Relaxed structures from a DFT study of an ordered monolayer of the phosphonic acid C6H7O3P (R-PO(OH)2 → RPO3* + H2, R = phenyl) on bare Co(0001)

They can include metastable forms, forms that only their symmetry keeps from distorting, and reference structures, such as a clean host or a free molecule. Many lattices were held, and may come from another functional. Learned potentials proposed many of the starting structures, and made any amorphous part.

A slab (12 C, 32 Co, 10 H, 6 O and 2 P atoms, net moment 54 μB), relaxed in rev-vdW-DF2 with the first 16 atoms held:
62
Lattice="0 8.5332 0 -4.9267 0 0 0 0 30" pbc="T T F"
Co -2.463 1.422 1
Co 0 1.422 1
Co -3.695 3.555 1
Co -1.232 3.555 1
Co -2.463 5.689 1
Co 0 5.689 1
Co -3.695 7.822 1
Co -1.232 7.822 1
Co -3.695 0.711 3.001
Co -1.232 0.711 3.001
Co -2.463 2.844 3.001
Co 0 2.844 3.001
Co -3.695 4.978 3.001
Co -1.232 4.978 3.001
Co -2.463 7.111 3.001
Co 0 7.111 3.001
Co -4.926 1.425 4.99
Co -2.492 1.444 5.033
Co -1.232 3.524 5.03
Co -3.665 3.574 5.03
Co -2.463 5.692 4.989
Co -0.029 5.711 5.032
Co -3.696 7.791 5.03
Co -1.203 7.841 5.03
Co -3.738 0.614 6.909
Co -1.292 0.797 6.908
Co -4.82 2.858 6.907
Co -1.276 4.88 6.906
Co -3.757 5.066 6.907
Co -2.358 7.123 6.909
Co -2.466 2.843 7.533
Co -0.002 7.111 7.534
O -4.206 0.134 8.834
O -1.479 1.435 8.833
O -4.167 2.696 8.845
O -1.739 4.398 8.83
O -3.947 5.711 8.839
O -1.713 6.957 8.839
P -0.002 1.428 9.332
P -2.468 5.681 9.331
C -0.011 1.416 11.119
C -2.47 5.657 11.118
H -1.698 0.061 11.223
H -0.783 4.307 11.246
H -3.257 2.768 11.305
H -4.158 7.007 11.28
C -0.956 0.628 11.794
C -3.99 2.157 11.839
C -1.519 4.889 11.807
C -3.415 6.416 11.825
C -0.946 0.583 13.188
C -3.989 2.108 13.233
C -1.523 4.876 13.202
C -3.408 6.399 13.219
H -0.782 4.276 13.735
H -1.687 8.506 13.709
H -3.248 2.686 13.789
H -4.15 6.986 13.765
C -0.001 1.322 13.906
C -2.465 5.63 13.907
H -4.925 1.284 14.999
H -2.467 5.616 15.001

A slab (12 C, 32 Co, 10 H, 6 O and 2 P atoms, net moment 54 μB), relaxed in rev-vdW-DF2 with the first 16 atoms held:
62
Lattice="0 8.5332 0 -4.9267 0 0 0 0 30" pbc="T T F"
Co -2.463 1.422 1
Co 0 1.422 1
Co -3.695 3.555 1
Co -1.232 3.555 1
Co -2.463 5.689 1
Co 0 5.689 1
Co -3.695 7.822 1
Co -1.232 7.822 1
Co -3.695 0.711 3.001
Co -1.232 0.711 3.001
Co -2.463 2.844 3.001
Co 0 2.844 3.001
Co -3.695 4.978 3.001
Co -1.232 4.978 3.001
Co -2.463 7.111 3.001
Co 0 7.111 3.001
Co -4.898 1.445 5.031
Co -2.463 1.426 4.989
Co -1.23 3.526 5.03
Co -3.725 3.575 5.03
Co -2.434 5.711 5.031
Co 0 5.693 4.989
Co -3.694 7.792 5.029
Co -1.262 7.842 5.029
Co -3.652 0.617 6.906
Co -1.17 0.802 6.907
Co -2.568 2.859 6.908
Co -1.187 4.883 6.908
Co -3.633 5.066 6.907
Co -0.107 7.126 6.904
Co -4.924 2.848 7.532
Co -2.464 7.112 7.529
O -3.193 0.136 8.835
O -0.984 1.448 8.838
O -3.215 2.697 8.833
O -0.717 4.404 8.837
O -3.445 5.706 8.833
O -0.758 6.966 8.833
P -2.463 1.42 9.33
P -4.924 5.7 9.329
C -2.462 1.418 11.117
C -4.921 5.714 11.115
H -4.146 0.069 11.27
H -0.778 2.775 11.254
H -3.235 4.36 11.259
H -1.674 7.071 11.262
C -3.414 0.666 11.82
C -1.522 2.196 11.81
C -3.977 4.944 11.812
C -0.942 6.476 11.814
C -3.418 0.689 13.216
C -1.536 2.216 13.204
C -3.984 4.944 13.207
C -0.939 6.471 13.209
H -0.798 2.818 13.739
H -3.243 4.35 13.747
H -1.679 7.067 13.749
H -4.162 0.102 13.759
C -2.481 1.462 13.906
C -4.925 5.707 13.904
H -2.487 1.478 15
H -4.923 5.708 14.998

A slab (12 C, 32 Co, 10 H, 6 O and 2 P atoms, net moment 53.7 μB), relaxed in rev-vdW-DF2 with the first 16 atoms held:
62
Lattice="-1.2317 6.3999 0 -6.1583 -2.1333 0 0 0 30" pbc="T T F"
Co -6.158 -0.711 1
Co -3.695 -0.711 1
Co -4.927 1.422 1
Co -2.463 1.422 1
Co -6.158 3.556 1
Co -3.695 3.555 1
Co -1.232 3.555 1
Co -2.463 5.689 1
Co -4.927 -1.422 3.001
Co -6.158 0.711 3.001
Co -3.695 0.711 3.001
Co -1.232 0.711 3.001
Co -4.927 2.844 3.001
Co -2.463 2.844 3.001
Co -3.695 4.978 3.001
Co -1.232 4.978 3.001
Co -3.702 -0.735 5.013
Co -4.954 1.432 5.025
Co -2.449 1.436 5.009
Co -1.236 3.526 4.999
Co -6.134 3.578 5.002
Co -2.489 5.708 5.01
Co -6.158 -0.711 5.12
Co -3.682 3.549 5.056
Co -3.674 0.698 6.838
Co -1.211 4.959 6.794
Co -4.928 2.881 6.998
Co -3.718 4.961 6.998
Co -4.93 -1.418 7.118
Co -6.138 0.744 7.081
Co -1.252 0.673 7.057
Co -2.458 2.828 7.075
O -1.339 3.773 8.603
O -1.342 6.342 8.608
O -4.948 0.148 8.661
O -2.766 1.433 8.65
O -4.95 2.693 9.001
O -3.492 5.041 8.992
P -1.983 5.054 9.25
P -4.206 1.39 9.291
H -3.465 -0.934 10.841
H -0.255 0.849 11.049
C -1.635 5.091 10.999
C -4.082 1.127 11.054
H -1.694 2.939 11.221
C -3.671 -0.123 11.545
H -4.705 3.137 11.543
C -0.254 -0.071 11.641
C -1.601 3.899 11.736
C -4.365 2.177 11.939
C -3.515 -0.305 12.917
C -0.101 -0.031 13.027
C -1.447 3.951 13.121
C -4.216 1.978 13.312
H -4.404 5.13 13.298
H -6.143 -1.201 13.528
H -1.424 3.023 13.696
C -3.782 0.745 13.801
C -1.323 5.184 13.766
H -4.44 2.794 14.004
H -3.654 0.598 14.877
H -1.205 5.22 14.852

A slab (12 C, 40 Co, 10 H, 6 O and 2 P atoms, net moment 66.2 μB), relaxed in rev-vdW-DF2 with the first 20 atoms held:
70
Lattice="-7.39 -4.2666 0 1.2317 -6.3999 0 0 0 30" pbc="T T F"
Co -6.158 -9.244 1
Co -4.927 -7.111 1
Co -2.463 -7.111 1
Co -6.158 -4.978 1
Co -3.695 -4.978 1
Co -1.232 -4.978 1
Co -4.927 -2.844 1
Co -2.463 -2.844 1
Co 0 -2.844 1
Co -1.232 -0.711 1
Co -6.158 -7.822 3.001
Co -3.695 -7.822 3.001
Co -4.927 -5.689 3.001
Co -2.463 -5.689 3.001
Co 0 -5.689 3.001
Co -6.158 -3.555 3.001
Co -3.695 -3.555 3.001
Co -1.232 -3.555 3.001
Co -2.463 -1.422 3.001
Co 0 -1.422 3.001
Co -6.154 -9.269 5.036
Co -4.929 -7.121 4.981
Co -2.46 -7.102 5.02
Co -6.169 -4.963 5.039
Co -3.695 -4.98 5.031
Co -1.229 -4.98 5.048
Co -4.941 -2.853 5.04
Co -2.466 -2.829 5.016
Co -0.003 -2.834 5.016
Co -0.002 -7.106 5.067
Co -6.149 -7.854 6.909
Co -3.71 -7.821 6.932
Co -4.949 -5.788 6.899
Co -3.658 -3.537 6.933
Co -1.216 -3.517 6.945
Co -1.303 -7.788 6.984
Co -2.459 -5.653 7.02
Co 0.031 -5.646 7.014
Co -0.007 -1.455 7.006
Co -6.102 -3.573 7.102
O -2.955 -4.414 8.632
O -4.741 -6.186 8.81
O -1.551 -7.624 8.93
O 0.068 -5.64 8.94
O -0.275 -1.672 8.898
O -5.394 -3.673 8.955
P -4.358 -4.769 9.312
P -0.158 -7.105 9.408
H -3.081 -6.725 10.961
C -4.142 -4.838 11.077
C -0.061 -7.121 11.195
H 0.331 -5.002 11.345
H -1.648 -2.856 11.329
H -3.95 -9.382 11.464
C -3.466 -5.942 11.622
C 0.218 -5.939 11.896
C -4.648 -3.828 11.907
C -1.433 -1.937 11.882
C -3.293 -6.027 13.003
C 0.362 -5.978 13.283
C -4.476 -3.928 13.287
C -1.288 -1.966 13.269
H -2.754 -6.877 13.428
H 0.583 -5.057 13.83
C -3.8 -5.022 13.833
H -1.401 -2.913 13.803
H -4.877 -3.148 13.94
C -1.003 -0.788 13.968
H -3.668 -5.094 14.916
H -0.883 -0.816 15.054

A slab (12 C, 40 Co, 10 H, 6 O and 2 P atoms, net moment 66.4 μB), relaxed in rev-vdW-DF2 with the first 20 atoms held:
70
Lattice="-7.39 -4.2666 0 1.2317 -6.3999 0 0 0 30" pbc="T T F"
Co -6.158 -9.244 1
Co -4.927 -7.111 1
Co -2.463 -7.111 1
Co -6.158 -4.978 1
Co -3.695 -4.978 1
Co -1.232 -4.978 1
Co -4.927 -2.844 1
Co -2.463 -2.844 1
Co 0 -2.844 1
Co -1.232 -0.711 1
Co -6.158 -7.822 3.001
Co -3.695 -7.822 3.001
Co -4.927 -5.689 3.001
Co -2.463 -5.689 3.001
Co 0 -5.689 3.001
Co -6.158 -3.555 3.001
Co -3.695 -3.555 3.001
Co -1.232 -3.555 3.001
Co -2.463 -1.422 3.001
Co 0 -1.422 3.001
Co -3.705 -9.249 5.043
Co -4.933 -7.123 4.979
Co -2.47 -7.091 5.005
Co -0.01 -7.093 5.049
Co -6.158 -4.955 5.021
Co -3.695 -4.979 5.037
Co -2.456 -2.843 5.032
Co -0.011 -2.845 5.026
Co -6.161 -9.277 5.056
Co -1.223 -4.969 5.09
Co -6.143 -7.878 6.912
Co -3.712 -7.821 6.936
Co -1.336 -7.784 6.924
Co -4.962 -5.794 6.9
Co -3.659 -3.557 6.948
Co 0.009 -1.431 6.933
Co -2.465 -5.639 7.04
Co 0.024 -5.686 7.095
Co -6.096 -3.576 7.107
Co -1.186 -3.48 7.07
O -3.044 -4.487 8.684
O -0.622 -2.18 8.672
O -4.909 -6.192 8.827
O -1.78 -7.758 8.899
O 0.119 -6.047 9.014
O -5.467 -3.671 8.987
P -4.465 -4.796 9.34
P -1.554 -1.088 9.362
H -3.183 -6.761 10.994
H -1.554 -3.486 10.976
C -4.274 -4.891 11.116
C -1.357 -1.332 11.125
H -4.114 -9.457 11.518
H 0.146 -5.63 11.552
C -1.396 -2.635 11.646
C -3.595 -5.995 11.659
C 0.095 -6.637 11.975
C -4.814 -3.907 11.956
C -3.461 -6.109 13.042
C -1.222 -2.837 13.015
C 0.268 -6.85 13.343
C -4.677 -4.033 13.339
H -1.261 -3.851 13.42
H -2.924 -6.963 13.464
C -4.005 -5.131 13.881
C -1.007 -1.746 13.862
H 0.449 -5.999 14.005
H -5.101 -3.269 13.997
H -0.866 -1.908 14.934
H -3.902 -5.225 14.965

A slab (12 C, 40 Co, 10 H, 6 O and 2 P atoms, net moment 66.9 μB), relaxed in rev-vdW-DF2 with the first 20 atoms held:
70
Lattice="1.2316 10.6666 0 -4.9267 0 0 0 0 30" pbc="T T F"
Co -2.463 1.422 1
Co 0 1.422 1
Co -3.695 3.555 1
Co -1.232 3.555 1
Co -2.463 5.689 1
Co 0 5.689 1
Co -3.695 7.822 1
Co -1.232 7.822 1
Co -2.463 9.955 1
Co 0 9.955 1
Co -3.695 0.711 3.001
Co -1.232 0.711 3.001
Co -2.463 2.844 3.001
Co 0 2.844 3.001
Co -3.695 4.978 3.001
Co -1.232 4.978 3.001
Co -2.463 7.111 3.001
Co 0 7.111 3.001
Co -3.695 9.244 3.001
Co -1.232 9.244 3.001
Co -2.442 1.432 5.049
Co -3.695 3.55 5.041
Co -1.249 3.564 5.022
Co -2.466 5.692 5.012
Co -0.007 5.687 5.03
Co -3.697 7.834 5.007
Co -1.216 7.831 5.034
Co -2.451 9.963 5.023
Co -0.001 1.432 5.052
Co -0.004 9.97 5.052
Co -3.639 0.71 6.948
Co -3.692 4.99 6.948
Co -2.471 7.141 6.929
Co -3.687 9.243 6.949
Co -1.174 0.669 7.049
Co -2.511 2.822 7.05
Co -0.071 2.938 6.953
Co -1.26 4.997 6.979
Co 0.05 7.112 6.965
Co -1.235 9.225 7.013
O -2.147 5.826 8.622
O -3.116 1.68 8.687
O -2.069 8.375 8.717
O -0.431 0.498 8.883
O -0.294 3.092 8.937
O 0.091 7.044 8.961
P -4.56 1.759 9.339
P -1.408 7.059 9.292
H -3.154 5.385 10.903
C -4.377 1.694 11.115
C -1.629 6.914 11.057
H -1.847 10.625 11.054
H -0.719 3.412 11.459
H -0.1 8.391 11.495
C -2.533 5.977 11.581
C -3.593 0.683 11.693
C -0.11 2.632 11.923
C -0.822 7.681 11.913
C -2.62 5.804 12.963
C -3.472 0.616 13.081
C 0.014 2.553 13.311
C -0.922 7.506 13.293
H -3.316 5.067 13.37
H -1.627 10.5 13.533
C -1.816 6.566 13.816
C -4.13 1.55 13.888
H -0.509 3.279 13.94
H -0.282 8.088 13.96
H -1.882 6.424 14.898
H -4.031 1.493 14.975

A slab (40 Co atoms, net moment 66.6 μB), relaxed in rev-vdW-DF2 with the first 20 atoms held:
40
Lattice="1.2316 10.6666 0 -4.9267 0 0 0 0 30" pbc="T T F"
Co -2.463 1.422 1
Co 0 1.422 1
Co -3.695 3.556 1
Co -1.232 3.556 1
Co -2.463 5.689 1
Co 0 5.689 1
Co -3.695 7.822 1
Co -1.232 7.822 1
Co -2.463 9.955 1
Co 0 9.955 1
Co -3.695 0.711 3.001
Co -1.232 0.711 3.001
Co -2.463 2.844 3.001
Co 0 2.844 3.001
Co -3.695 4.978 3.001
Co -1.232 4.978 3.001
Co -2.463 7.111 3.001
Co 0 7.111 3.001
Co -3.695 9.244 3.001
Co -1.232 9.244 3.001
Co -2.465 1.423 5.045
Co -0.001 1.422 5.045
Co -3.696 3.556 5.045
Co -1.233 3.556 5.045
Co -2.465 5.689 5.045
Co -0.001 5.689 5.045
Co -3.697 7.823 5.044
Co -1.233 7.823 5.045
Co -2.465 9.956 5.045
Co -0.001 9.956 5.045
Co -3.697 0.71 6.985
Co -1.234 0.71 6.985
Co -2.465 2.843 6.984
Co -0.002 2.843 6.985
Co -3.698 4.977 6.984
Co -1.234 4.977 6.984
Co -2.466 7.11 6.985
Co -0.002 7.11 6.984
Co -3.698 9.243 6.985
Co -1.235 9.243 6.985

A slab (6 C, 24 Co, 5 H, 3 O and 1 P atoms, net moment 40 μB), relaxed in rev-vdW-DF2 with the first 12 atoms held:
39
Lattice="-1.2317 6.3999 0 -4.9267 0 0 0 0 30" pbc="T T F"
Co -4.927 1.422 1
Co -2.463 1.422 1
Co -3.695 3.555 1
Co -1.232 3.555 1
Co -4.927 5.689 1
Co -2.463 5.689 1
Co -3.695 0.711 3.001
Co -1.232 0.711 3.001
Co -4.927 2.844 3.001
Co -2.463 2.844 3.001
Co -3.695 4.978 3.001
Co -1.232 4.978 3.001
Co -4.906 1.435 5.01
Co -2.474 1.437 5.033
Co -1.228 3.564 5.047
Co -2.461 5.685 5.01
Co -3.688 3.569 5.052
Co -4.913 5.695 5.053
Co -1.202 0.722 6.888
Co -3.715 0.73 6.997
Co -2.441 2.845 7.012
Co -4.916 2.871 6.975
Co -3.692 4.971 7.016
Co -1.221 4.995 6.973
O -1.466 1.994 8.627
O -2.686 5.822 8.636
O -3.636 0.715 9.019
P -2.127 0.704 9.281
H -1.533 5.519 10.897
C -1.756 0.713 11.023
H -3.144 2.329 11.421
C -2.04 6.228 11.556
C -2.402 1.648 11.847
C -1.746 6.277 12.919
C -2.097 1.692 13.206
H -5.928 5.594 13.336
C -1.156 0.807 13.741
H -2.6 2.416 13.851
H -0.919 0.844 14.807

A slab (6 C, 24 Co, 5 H, 3 O and 1 P atoms, net moment 40.1 μB), relaxed in rev-vdW-DF2 with the first 12 atoms held:
39
Lattice="-1.2317 6.3999 0 -4.9267 0 0 0 0 30" pbc="T T F"
Co -4.927 1.422 1
Co -2.463 1.422 1
Co -3.695 3.555 1
Co -1.232 3.555 1
Co -4.927 5.689 1
Co -2.463 5.689 1
Co -3.695 0.711 3.001
Co -1.232 0.711 3.001
Co -4.927 2.844 3.001
Co -2.463 2.844 3.001
Co -3.695 4.978 3.001
Co -1.232 4.978 3.001
Co -4.908 1.431 5.013
Co -2.473 1.434 5.041
Co -1.229 3.562 5.045
Co -2.46 5.688 5.018
Co -3.683 3.568 5.052
Co -4.912 5.693 5.055
Co -1.201 0.728 6.912
Co -3.72 0.725 7.004
Co -2.434 2.839 7.028
Co -4.906 2.874 6.965
Co -3.689 4.967 7.024
Co -1.218 4.989 6.974
O -2.712 5.802 8.65
O -1.499 1.964 8.665
O -3.671 0.685 9.031
P -2.164 0.674 9.307
H -1.584 5.464 10.918
C -1.815 0.651 11.059
H -3.225 2.242 11.488
C -2.107 6.152 11.587
C -2.484 1.553 11.903
C -1.842 6.158 12.957
C -2.206 1.556 13.269
H -1.106 5.463 13.368
C -1.272 0.659 13.796
H -2.728 2.256 13.926
H -1.058 0.663 14.867

A slab (6 C, 24 Co, 5 H, 3 O and 1 P atoms, net moment 39.3 μB), relaxed in rev-vdW-DF2 with the first 12 atoms held:
39
Lattice="-7.39 0 0 0 -4.2666 0 0 0 30" pbc="T T F"
Co -4.927 -2.844 1
Co -2.463 -2.844 1
Co 0 -2.844 1
Co -6.158 -0.711 1
Co -3.695 -0.711 1
Co -1.232 -0.711 1
Co -6.158 -3.555 3.001
Co -3.695 -3.555 3.001
Co -1.232 -3.555 3.001
Co -4.927 -1.422 3.001
Co -2.463 -1.422 3.001
Co 0 -1.422 3.001
Co -4.926 -2.858 5.019
Co -2.45 -2.847 5.027
Co -0.011 -2.846 5.028
Co -6.17 -0.725 5.02
Co -3.683 -0.725 5.019
Co -1.23 -0.722 5.078
Co -6.142 -3.57 6.937
Co -3.711 -3.57 6.937
Co -4.926 -1.432 6.932
Co -1.232 -3.539 7.012
Co -7.336 -1.436 7.022
Co -2.516 -1.436 7.016
O -1.246 -3.557 8.921
O -7.292 -1.388 8.938
O -2.582 -1.379 8.926
P -1.239 -0.751 9.426
C -1.256 -0.781 11.212
H -3.09 -3.897 11.323
H -6.824 -1.925 11.389
C -0.24 -1.424 11.931
C -2.306 -0.141 11.891
C -0.274 -1.425 13.326
C -2.333 -0.146 13.284
H -3.142 -3.903 13.812
H -6.878 -1.936 13.887
C -1.318 -0.787 14.001
H -1.342 -0.789 15.093
